Relaxed structures from a DFT study of these cases:
- Al on In's site with added H near the interface of amorphous HfO2 on amorphous In3GaZn2O8
- Al on In's site near the interface of amorphous HfO2 on amorphous In3GaZn2O8

They can include metastable forms and reference structures, such as a clean host or a free molecule. Learned potentials proposed many of the starting structures, and made any amorphous part.

A periodic cell (AlGa10HHf40In29O160Zn20, net moment 1 μB), relaxed in r2SCAN:
261
Lattice="11 0 0 0 11 0 0 0 26.6804" pbc="T T T"
O 4.342 5.735 0.322
In 1.728 9.247 0.267
O 5.087 10.99 0.489
Ga 0.824 4.083 0.737
O 3.483 8.257 0.717
O 10.492 5.387 0.893
In 9.616 1.831 0.953
Zn 5.106 1.86 1.073
O 0.414 7.767 1.115
O 6.997 5.288 1.43
Zn 6.904 7.38 1.422
O 7.41 9.668 1.482
O 8.851 7.34 1.563
In 9.616 9.381 1.801
O 0.579 2.603 1.894
O 0.705 10.198 1.897
In 1.876 0.947 1.991
O 1.94 5.05 1.967
In 4.875 9.505 1.961
In 3.668 6.501 2.114
In 8.883 5.261 2.337
Zn 7.24 0.396 2.364
O 3.583 2.146 2.384
Ga 0.739 6.452 2.409
O 9.246 0.396 2.478
O 6.427 2.257 2.523
Zn 5.938 4.108 2.493
O 9.14 3.193 2.749
O 5.397 7.603 2.757
O 3.139 10.408 2.924
Zn 3.029 3.783 3.251
O 2.124 7.33 3.3
O 4.594 5.016 3.48
O 5.784 10.687 3.564
O 10.512 5.9 3.662
In 1.556 9.246 3.716
Zn 4.26 0.871 3.813
O 10.281 9.069 3.897
Zn 7.765 2.452 3.98
In 10.99 3.371 3.974
O 0.705 1.258 4.246
O 7.886 5.606 4.24
In 9.963 0.108 4.526
In 5.788 6.578 4.671
In 9.262 7.362 4.693
O 1.874 3.885 4.767
O 8.018 0.69 4.932
O 7.305 8.084 4.891
In 6.658 9.931 5.342
O 3.528 1.345 5.479
O 9.778 3.626 5.637
O 7.052 3.1 5.694
O 3.862 6.911 5.692
O 1.892 9.297 5.776
Ga 8.086 4.654 5.866
In 2.651 5.228 6.143
In 1.563 1.177 6.21
O 6.333 5.522 6.395
O 4.779 9.697 6.391
O 10.694 0.037 6.541
O 9.936 7.912 6.587
Ga 3.381 8.458 6.556
Ga 4.295 0.423 6.89
In 7.676 1.429 6.946
Zn 5.506 3.602 6.902
Zn 0.35 9.169 6.962
O 7.539 10.349 7.206
O 1.005 5.488 7.35
O 5.605 1.583 7.41
O 3.822 4.261 7.528
O 8.836 5.285 7.475
In 10.583 3.942 7.645
O 2.768 0.342 7.895
O 0.868 2.246 7.934
Ga 9.188 7.014 7.962
O 9.114 2.293 8.127
Zn 6.37 6.087 8.201
O 2.846 8.086 8.314
In 10.38 0.548 8.598
O 6.332 4.101 8.838
Zn 1.517 6.651 8.784
O 7.597 7.543 8.798
O 0.581 9.696 8.868
In 7.08 9.7 9.089
Zn 2.183 1.972 9.328
O 10.515 6.97 9.306
Zn 5.452 1.359 9.403
In 2.724 9.871 9.497
In 4.298 4.522 9.58
O 5.021 10.424 9.557
O 7.316 1.139 9.695
In 8.028 3.367 9.735
O 10.056 4.239 9.803
O 9.14 9.982 9.781
O 4.022 2.484 9.888
O 5.261 6.467 9.853
O 2.575 5.772 10.224
Ga 10.55 8.709 10.182
O 10.494 1.066 10.606
O 2.329 0.506 10.732
Ga 9.822 5.898 10.822
In 7.011 7.098 11.015
O 1.678 3.016 11.159
O 8.022 5.301 11.201
In 3.722 7.251 11.152
O 1.044 8.274 11.236
O 6.699 9.142 11.17
In 8.519 0.551 11.267
O 9.223 7.709 11.36
In 10.627 2.982 11.536
O 3.583 9.221 11.479
Ga 5.185 10.168 11.52
O 8.499 2.685 11.737
Zn 0.865 0.314 11.942
In 3.565 1.963 11.915
O 4.037 4.163 12.039
In 1.994 4.85 12.082
O 5.45 0.928 12.237
O 10.833 5.165 12.213
O 5.368 6.813 12.559
Zn 8.049 4.19 12.898
Al 1.194 8.194 13.021
O 2.417 6.713 13.132
O 0.155 9.822 13.082
O 8.146 10.69 13.086
O 10.821 1.568 13.166
Ga 5.003 5.127 13.238
In 9.175 8.781 13.152
O 2.581 1.002 13.537
O 5.193 9.869 13.645
O 6.381 4.092 13.794
O 10.773 7.41 13.828
O 1.296 3.942 13.966
Zn 5.88 8.08 14.004
H 0.292 10.228 14.028
O 7.732 7.689 14.072
Hf 6.321 0.448 14.219
Zn 3.326 10.326 14.254
O 9.165 4.561 14.433
Hf 10.966 5.516 14.392
O 2.155 8.749 14.533
Zn 9.701 0.856 14.647
Hf 1.189 2.067 14.679
O 4.266 5.329 14.943
O 5.161 1.942 15.099
Hf 3.084 7.026 15.297
O 0.41 10.907 15.344
O 8.026 0.537 15.401
Zn 8.26 6.705 15.588
O 10.455 2.461 15.681
O 4.843 8.004 15.657
Hf 5.764 3.926 15.774
O 1.48 5.903 15.834
O 2.441 2.357 16.242
O 9.982 5.96 16.249
O 3.075 10.705 16.222
O 5.817 10.769 16.161
O 7.431 2.859 16.407
O 6.871 5.496 16.385
Hf 9.229 3.87 16.456
Hf 1.344 9.743 16.705
Hf 4.289 1.194 16.843
O 7.611 7.975 17.037
O 2.431 7.886 17.21
Hf 5.775 8.955 17.19
Hf 7.753 0.962 17.335
O 4.591 3.441 17.34
O 10.756 8.314 17.367
O 0.131 4.144 17.597
Hf 0.626 6.443 17.648
O 9.444 10.729 17.667
Hf 2.02 3.348 17.91
O 9.224 2.136 18.222
O 8.608 4.704 18.209
O 5.906 1.3 18.303
Hf 9.008 8.843 18.338
Hf 7.046 6.054 18.352
O 5.273 7.422 18.428
O 4.455 9.947 18.501
O 7.19 10.057 18.515
O 1.266 10.703 18.459
O 3.339 1.892 18.674
O 2.176 5.221 18.711
O 0.88 2.168 19.118
Hf 10.462 0.605 19.228
O 5.949 4.841 19.335
Hf 5.211 3.023 19.439
Hf 10.043 3.723 19.434
Hf 3.603 8.193 19.409
O 10.668 5.911 19.496
O 8.319 7.226 19.489
O 1.491 7.759 19.727
O 9.998 9.517 19.988
Hf 5.879 10.733 20.033
Hf 2.478 0.711 20.107
O 6.813 2.457 20.48
Hf 1.518 5.813 20.638
O 4.497 1.068 20.727
O 9.799 1.98 20.691
O 8.692 4.537 20.715
O 3.616 6.607 20.663
O 2.695 9.749 20.742
O 5.05 9.059 20.888
O 0.607 0.216 21
O 0.469 4.025 21.031
O 4.263 3.712 21.13
Hf 9.282 6.378 21.142
Hf 0.684 9.102 21.196
O 7.302 10.671 21.385
O 2.273 1.954 21.724
O 0.096 7.011 21.867
Hf 7.484 3.493 21.98
Hf 0.283 2.17 22.093
O 8.015 7.636 22.088
Hf 4.391 5.512 22.221
O 6.406 5.211 22.376
O 2.248 5.654 22.529
Hf 3.893 9.147 22.607
Hf 4.138 2.17 22.653
Hf 8.195 9.548 22.67
O 1.955 8.581 22.819
O 10.214 9.414 22.789
O 4.178 0.049 23.107
O 8.86 5.39 23.068
O 6.183 2.37 23.228
O 8.907 2.627 23.252
O 4.806 7.381 23.261
O 4.028 4.069 23.619
O 0.586 0.692 23.717
O 0.436 3.273 23.81
Hf 7.256 6.601 23.804
Hf 1.349 6.88 23.834
O 8.618 10.94 24.237
O 7.269 8.665 24.264
Hf 9.72 4.224 24.54
O 3.21 1.853 24.554
Hf 7.521 1.713 24.665
Hf 10.501 10.257 24.697
O 3.755 9.205 24.847
O 6.131 0.201 24.898
O 10.93 5.918 24.899
O 5.756 5.798 24.993
O 2.805 6.316 25.043
O 0.581 8.511 25.235
Hf 4.124 0.131 25.258
Hf 1.167 1.9 25.269
O 8.028 3.528 25.458
O 8.405 6.267 25.48
Hf 3.861 4.308 25.597
Hf 4.491 7.384 25.599
Hf 7.268 9.915 26.092
O 10.845 0.567 26.199
O 10.586 3.121 26.182
O 9.278 9.16 26.211
O 5.296 3.129 26.327
O 2.159 3.521 26.269
Zn 6.75 4.683 26.308
Hf 10.025 7.12 26.354
O 2.386 0.311 26.494
O 7.931 0.977 26.613
O 6.053 8.284 26.554

A periodic cell (AlGa10HHf40In29O160Zn20, charge -1), relaxed in r2SCAN:
261
Lattice="11 0 0 0 11 0 0 0 26.6804" pbc="T T T"
O 4.332 5.718 0.314
In 1.731 9.239 0.281
O 5.086 10.969 0.48
Ga 0.813 4.074 0.737
O 3.491 8.242 0.709
O 10.467 5.362 0.866
In 9.605 1.821 0.959
Zn 5.096 1.841 1.082
O 0.43 7.73 1.101
O 6.988 5.276 1.423
Zn 6.903 7.37 1.423
O 8.852 7.329 1.539
O 7.403 9.661 1.477
In 9.615 9.365 1.811
O 0.557 2.592 1.877
O 0.703 10.171 1.898
O 1.932 5.033 1.97
In 4.868 9.498 1.974
In 1.843 0.938 2.057
In 3.673 6.48 2.116
In 8.877 5.255 2.333
Zn 7.247 0.37 2.411
O 3.569 2.134 2.384
Ga 0.749 6.444 2.421
O 9.248 0.379 2.477
O 6.417 2.234 2.526
Zn 5.948 4.093 2.512
O 9.125 3.184 2.739
O 5.399 7.59 2.747
O 3.136 10.393 2.934
Zn 3.028 3.767 3.275
O 2.136 7.319 3.303
O 4.59 5.003 3.481
O 5.782 10.664 3.578
O 10.514 5.876 3.656
Zn 4.273 0.867 3.81
In 1.562 9.229 3.753
O 10.286 9.047 3.898
Zn 7.765 2.448 3.983
In 10.976 3.381 3.974
O 0.715 1.253 4.221
O 7.877 5.597 4.232
In 9.973 0.091 4.536
In 5.786 6.574 4.675
In 9.267 7.351 4.716
O 1.869 3.851 4.795
O 8.023 0.683 4.93
O 7.305 8.073 4.897
In 6.666 9.919 5.367
O 3.538 1.347 5.472
O 9.769 3.633 5.643
O 7.044 3.099 5.691
O 3.874 6.902 5.711
O 1.908 9.253 5.809
Ga 8.078 4.655 5.869
In 1.569 1.25 6.202
In 2.648 5.225 6.153
O 6.33 5.515 6.401
O 4.788 9.692 6.423
O 10.729 0.053 6.543
O 9.932 7.94 6.603
Ga 3.401 8.44 6.594
Ga 4.292 0.424 6.887
In 7.678 1.435 6.943
Zn 5.498 3.6 6.899
Zn 0.364 9.179 6.984
O 7.565 10.354 7.22
O 5.606 1.581 7.414
O 1.001 5.511 7.355
O 3.812 4.24 7.535
O 8.831 5.304 7.475
In 10.576 3.963 7.648
O 2.768 0.372 7.9
O 0.865 2.275 7.944
Ga 9.184 7.033 7.972
O 9.111 2.305 8.133
Zn 6.367 6.095 8.203
O 2.877 8.086 8.366
In 10.382 0.552 8.593
O 6.328 4.108 8.844
Zn 1.507 6.668 8.8
O 7.588 7.553 8.81
O 0.595 9.703 8.9
In 7.091 9.709 9.1
Zn 2.181 1.986 9.332
O 10.508 6.976 9.311
Zn 5.445 1.364 9.399
In 2.735 9.905 9.499
In 4.301 4.521 9.581
O 5.018 10.427 9.574
O 7.307 1.141 9.699
In 8.024 3.372 9.736
O 10.048 4.256 9.808
O 9.154 9.979 9.802
O 4.019 2.483 9.904
O 5.258 6.478 9.857
O 2.585 5.757 10.214
Ga 10.58 8.702 10.218
O 10.488 1.091 10.594
O 2.302 0.52 10.753
Ga 9.816 5.91 10.833
In 7.006 7.11 11.019
In 3.691 7.291 11.1
O 1.679 3.035 11.176
O 8.013 5.309 11.216
O 1.104 8.147 11.208
O 6.71 9.161 11.196
In 8.524 0.555 11.254
O 9.228 7.706 11.371
In 10.63 2.993 11.514
O 3.578 9.249 11.515
Ga 5.188 10.181 11.527
O 8.502 2.689 11.744
Zn 0.813 0.257 11.932
In 3.542 1.962 11.924
O 4.03 4.158 12.056
In 1.996 4.879 12.073
O 10.831 5.166 12.226
O 5.434 0.937 12.258
O 5.343 6.827 12.557
Zn 8.051 4.195 12.897
Al 1.152 8.228 13.011
O 0.095 9.78 12.962
In 9.189 8.827 13.147
O 8.132 10.759 13.1
O 10.833 1.583 13.161
Ga 5.005 5.135 13.228
O 2.395 6.711 13.18
O 2.58 1.015 13.575
O 5.19 9.874 13.665
O 6.385 4.105 13.803
O 10.763 7.412 13.856
O 1.318 3.97 13.978
Zn 5.88 8.082 13.993
O 7.742 7.735 14.081
Hf 6.313 0.452 14.217
Zn 3.315 10.322 14.245
O 9.175 4.553 14.438
Hf 10.968 5.536 14.392
H 0.376 10.338 14.423
Zn 9.631 0.894 14.535
O 2.13 8.763 14.549
Hf 1.19 2.121 14.65
O 4.266 5.32 14.942
O 5.16 1.949 15.11
Hf 3.078 7.009 15.257
O 0.355 10.811 15.316
O 8.022 0.53 15.417
Zn 8.264 6.71 15.571
O 10.449 2.415 15.676
O 4.832 7.996 15.651
Hf 5.761 3.926 15.775
O 1.486 5.905 15.848
O 2.42 2.337 16.247
O 3.058 10.704 16.231
O 5.806 10.767 16.169
O 9.981 5.952 16.256
O 7.432 2.86 16.412
Hf 9.24 3.853 16.447
O 6.873 5.5 16.377
Hf 4.288 1.188 16.843
Hf 1.395 9.667 16.755
O 7.614 7.968 17.039
O 2.438 7.894 17.22
Hf 5.774 8.943 17.178
Hf 7.758 0.955 17.339
O 4.569 3.435 17.337
O 10.761 8.293 17.386
O 0.138 4.125 17.59
Hf 0.615 6.413 17.654
O 9.453 10.721 17.673
Hf 2.034 3.333 17.914
O 9.229 2.125 18.227
O 8.617 4.693 18.198
O 5.906 1.296 18.305
Hf 7.059 6.046 18.343
Hf 9.008 8.837 18.34
O 5.282 7.416 18.429
O 4.459 9.933 18.501
O 7.193 10.052 18.511
O 1.276 10.672 18.469
O 3.344 1.876 18.679
O 2.174 5.213 18.708
O 0.888 2.146 19.112
Hf 10.466 0.593 19.236
O 5.952 4.831 19.312
Hf 5.216 3.017 19.441
Hf 10.046 3.708 19.432
Hf 3.623 8.181 19.427
O 10.67 5.894 19.496
O 8.329 7.215 19.487
O 1.503 7.748 19.737
O 10 9.508 19.992
Hf 5.88 10.723 20.028
Hf 2.483 0.702 20.117
O 6.819 2.458 20.479
Hf 1.523 5.8 20.64
O 4.503 1.056 20.73
O 9.804 1.967 20.691
O 8.69 4.524 20.701
O 3.627 6.583 20.66
O 2.703 9.742 20.749
O 5.055 9.046 20.889
O 0.611 0.203 21.003
O 0.473 4.011 21.025
O 4.266 3.703 21.128
Hf 9.285 6.361 21.146
Hf 0.69 9.09 21.2
O 7.306 10.657 21.375
O 2.275 1.946 21.727
O 0.099 6.996 21.863
Hf 7.493 3.489 21.986
Hf 0.282 2.158 22.105
O 8.021 7.621 22.082
Hf 4.394 5.503 22.232
O 6.407 5.201 22.37
O 2.249 5.644 22.527
Hf 3.897 9.139 22.617
Hf 4.142 2.16 22.658
Hf 8.204 9.535 22.662
O 1.961 8.568 22.818
O 10.223 9.396 22.786
O 4.173 0.042 23.106
O 8.857 5.366 23.054
O 6.186 2.359 23.218
O 8.92 2.612 23.244
O 4.813 7.369 23.254
O 4.029 4.056 23.618
O 0.586 0.682 23.719
O 0.443 3.266 23.807
Hf 7.256 6.591 23.805
Hf 1.349 6.87 23.838
O 7.274 8.657 24.249
O 8.626 10.929 24.217
Hf 9.723 4.211 24.543
O 3.216 1.849 24.556
Hf 7.527 1.693 24.658
Hf 10.501 10.24 24.703
O 3.769 9.192 24.839
O 6.132 0.188 24.888
O 10.931 5.904 24.889
O 5.755 5.781 24.988
O 2.809 6.302 25.03
O 0.586 8.497 25.233
Hf 4.121 0.121 25.264
Hf 1.167 1.878 25.282
O 8.014 3.521 25.433
O 8.412 6.253 25.46
Hf 3.854 4.287 25.598
Hf 4.493 7.37 25.607
Hf 7.266 9.905 26.093
O 10.841 0.545 26.199
O 10.575 3.095 26.166
O 9.275 9.147 26.199
O 5.286 3.108 26.325
O 2.144 3.518 26.261
Zn 6.738 4.657 26.311
Hf 10.027 7.108 26.353
O 2.38 0.298 26.478
O 6.069 8.258 26.531
O 7.936 0.965 26.591

A periodic cell (AlGa10HHf40In29O160Zn20, charge -1), relaxed in r2SCAN:
261
Lattice="11 0 0 0 11 0 0 0 26.6804" pbc="T T T"
O 4.334 5.719 0.314
In 1.731 9.238 0.275
O 5.088 10.969 0.476
Ga 0.815 4.074 0.735
O 3.489 8.243 0.709
O 10.47 5.364 0.867
In 9.606 1.821 0.955
Zn 5.1 1.841 1.075
O 0.429 7.733 1.1
O 6.99 5.276 1.424
Zn 6.904 7.369 1.42
O 8.853 7.329 1.544
O 7.405 9.661 1.477
In 9.615 9.366 1.807
O 0.562 2.592 1.878
O 0.704 10.172 1.894
In 1.851 0.937 2.038
O 1.933 5.034 1.967
In 4.872 9.496 1.968
In 3.674 6.482 2.114
In 8.879 5.252 2.332
Zn 7.247 0.372 2.403
O 3.574 2.133 2.379
Ga 0.749 6.444 2.418
O 9.249 0.38 2.474
O 6.419 2.234 2.524
Zn 5.946 4.091 2.507
O 9.129 3.183 2.74
O 5.4 7.59 2.748
O 3.139 10.394 2.928
Zn 3.028 3.767 3.265
O 2.136 7.318 3.302
O 4.591 5.002 3.479
O 5.783 10.664 3.574
O 10.516 5.875 3.655
In 1.563 9.231 3.743
Zn 4.272 0.866 3.807
O 10.288 9.047 3.896
Zn 7.765 2.444 3.98
In 10.98 3.374 3.973
O 0.718 1.248 4.223
O 7.882 5.592 4.233
In 9.974 0.091 4.531
In 5.79 6.569 4.673
In 9.269 7.348 4.709
O 1.872 3.851 4.785
O 8.024 0.678 4.927
O 7.308 8.069 4.896
In 6.666 9.916 5.361
O 3.543 1.344 5.474
O 9.774 3.625 5.644
O 7.05 3.092 5.692
O 3.876 6.897 5.707
O 1.91 9.258 5.8
Ga 8.085 4.648 5.868
In 2.652 5.219 6.145
In 1.572 1.231 6.202
O 6.335 5.509 6.399
O 4.79 9.688 6.419
O 10.723 0.05 6.542
O 9.94 7.925 6.599
Ga 3.401 8.438 6.584
Ga 4.299 0.42 6.886
In 7.686 1.427 6.94
Zn 5.505 3.594 6.901
Zn 0.362 9.176 6.971
O 7.562 10.346 7.217
O 5.613 1.575 7.417
O 1.005 5.495 7.352
O 3.816 4.239 7.532
O 8.836 5.292 7.479
In 10.581 3.949 7.651
O 2.774 0.362 7.898
O 0.871 2.262 7.946
Ga 9.195 7.02 7.971
O 9.114 2.293 8.137
Zn 6.384 6.083 8.201
O 2.877 8.076 8.355
In 10.39 0.55 8.599
O 6.334 4.099 8.843
Zn 1.52 6.652 8.787
O 7.601 7.545 8.811
O 0.597 9.695 8.884
In 7.091 9.705 9.1
Zn 2.195 1.98 9.33
O 10.521 6.968 9.317
Zn 5.455 1.358 9.401
In 2.739 9.89 9.495
In 4.301 4.521 9.576
O 5.02 10.422 9.575
O 7.316 1.126 9.713
In 8.027 3.359 9.741
O 10.056 4.24 9.815
O 9.153 9.976 9.8
O 4.031 2.485 9.904
O 5.266 6.466 9.851
O 2.577 5.767 10.232
Ga 10.565 8.706 10.194
O 10.501 1.068 10.611
O 2.336 0.513 10.742
Ga 9.822 5.896 10.831
In 7.011 7.097 11.015
In 3.722 7.272 11.113
O 1.681 3.018 11.175
O 8.021 5.299 11.215
O 6.705 9.143 11.19
In 8.53 0.545 11.276
O 1.048 8.251 11.258
O 9.226 7.703 11.369
In 10.631 2.983 11.538
O 3.581 9.231 11.511
Ga 5.189 10.171 11.529
O 8.502 2.68 11.751
Zn 0.866 0.311 11.941
In 3.567 1.964 11.926
O 4.035 4.155 12.06
In 1.999 4.855 12.091
O 10.836 5.168 12.228
O 5.455 0.928 12.257
O 5.35 6.817 12.558
Zn 8.051 4.19 12.903
Al 1.191 8.188 13.04
O 0.161 9.819 13.086
O 8.155 10.694 13.104
O 10.825 1.565 13.172
Ga 5.002 5.132 13.242
O 2.394 6.701 13.178
In 9.168 8.778 13.154
O 2.584 1 13.55
O 5.197 9.868 13.664
O 6.384 4.1 13.804
O 10.764 7.416 13.851
O 1.298 3.941 13.981
Zn 5.874 8.075 14
H 0.293 10.224 14.03
O 7.725 7.685 14.08
Hf 6.324 0.447 14.223
Zn 3.326 10.321 14.252
O 9.168 4.565 14.441
Hf 10.972 5.518 14.399
Zn 9.699 0.85 14.644
O 2.148 8.75 14.558
Hf 1.188 2.067 14.681
O 4.267 5.325 14.954
O 5.165 1.942 15.108
Hf 3.083 7.015 15.302
O 8.027 0.541 15.411
O 0.406 10.905 15.355
Zn 8.264 6.699 15.588
O 10.452 2.454 15.686
O 4.841 7.999 15.66
Hf 5.764 3.924 15.779
O 1.483 5.898 15.853
O 2.442 2.352 16.247
O 3.079 10.703 16.227
O 5.822 10.77 16.172
O 9.984 5.958 16.259
O 7.431 2.861 16.416
O 6.869 5.497 16.39
Hf 9.232 3.867 16.458
Hf 1.349 9.739 16.7
Hf 4.29 1.192 16.847
O 7.612 7.972 17.04
O 2.439 7.882 17.227
Hf 5.776 8.95 17.189
Hf 7.751 0.96 17.34
O 4.586 3.441 17.345
O 10.759 8.312 17.37
O 0.133 4.137 17.602
Hf 0.627 6.442 17.659
O 9.442 10.725 17.671
Hf 2.022 3.344 17.913
O 9.225 2.13 18.227
O 8.608 4.699 18.21
O 5.905 1.298 18.309
Hf 9.008 8.839 18.338
Hf 7.048 6.05 18.355
O 5.274 7.419 18.43
O 4.455 9.941 18.502
O 7.19 10.051 18.519
O 1.268 10.697 18.46
O 3.34 1.886 18.678
O 2.178 5.215 18.716
O 0.883 2.161 19.119
Hf 10.464 0.599 19.229
O 5.946 4.84 19.335
Hf 5.212 3.021 19.443
Hf 10.044 3.715 19.436
Hf 3.595 8.186 19.399
O 10.666 5.902 19.498
O 8.323 7.221 19.49
O 1.482 7.748 19.726
O 9.997 9.513 19.989
Hf 5.877 10.725 20.035
Hf 2.478 0.704 20.108
O 6.815 2.462 20.481
Hf 1.516 5.804 20.641
O 4.498 1.062 20.728
O 9.801 1.971 20.691
O 8.689 4.529 20.709
O 3.613 6.606 20.662
O 2.695 9.739 20.735
O 5.052 9.054 20.888
O 0.608 0.206 21
O 0.467 4.018 21.032
O 4.255 3.707 21.126
Hf 9.282 6.367 21.146
Hf 0.683 9.095 21.197
O 7.303 10.666 21.383
O 2.272 1.947 21.724
O 0.095 7.001 21.868
Hf 7.488 3.492 21.987
Hf 0.281 2.16 22.1
O 8.017 7.626 22.085
Hf 4.389 5.508 22.22
O 6.403 5.205 22.372
O 2.247 5.647 22.528
Hf 3.895 9.137 22.606
Hf 4.137 2.164 22.654
Hf 8.198 9.54 22.665
O 1.957 8.573 22.814
O 10.217 9.403 22.785
O 4.168 0.041 23.102
O 8.854 5.372 23.059
O 6.181 2.362 23.22
O 8.913 2.615 23.247
O 4.81 7.371 23.255
O 4.028 4.063 23.614
O 0.584 0.683 23.717
O 0.439 3.266 23.807
Hf 7.253 6.594 23.805
Hf 1.347 6.875 23.836
O 8.622 10.932 24.223
O 7.269 8.659 24.254
Hf 9.72 4.214 24.542
O 3.213 1.85 24.552
Hf 7.522 1.699 24.659
Hf 10.499 10.244 24.701
O 3.764 9.193 24.838
O 6.129 0.19 24.886
O 10.929 5.908 24.888
O 5.754 5.785 24.989
O 2.806 6.306 25.034
O 0.584 8.501 25.231
Hf 4.119 0.121 25.256
Hf 1.165 1.882 25.278
O 8.015 3.523 25.44
O 8.408 6.258 25.465
Hf 3.855 4.291 25.594
Hf 4.491 7.372 25.603
Hf 7.263 9.908 26.092
O 10.841 0.549 26.198
O 10.575 3.098 26.168
O 9.274 9.149 26.201
O 5.287 3.11 26.322
O 2.146 3.519 26.259
Zn 6.737 4.662 26.31
Hf 10.025 7.109 26.352
O 2.382 0.301 26.479
O 6.064 8.263 26.537
O 7.931 0.968 26.595
